Relaxed crystal structures

LaZn2Al2 (I4/mmm), relaxed in PBEsol:
{"group": "I4/mmm", "cell": {"a": 4.214, "c": 10.862}, "sites": [["La", "2a", 0, 0, 0], ["Al", "4d", 0, 0.5, 0.25], ["Zn", "4e", 0, 0, 0.3872]]}

LaPd2Si2 (I4/mmm), relaxed in PBEsol:
{"group": "I4/mmm", "cell": {"a": 4.25, "c": 9.87}, "sites": [["La", "2a", 0, 0, 0], ["Pd", "4d", 0, 0.5, 0.25], ["Si", "4e", 0, 0, 0.3786]]}

LaIr2Ge2 (I4/mmm), relaxed in PBEsol:
{"group": "I4/mmm", "cell": {"a": 4.165, "c": 10.547}, "sites": [["La", "2a", 0, 0, 0], ["Ir", "4d", 0, 0.5, 0.25], ["Ge", "4e", 0, 0, 0.3749]]}
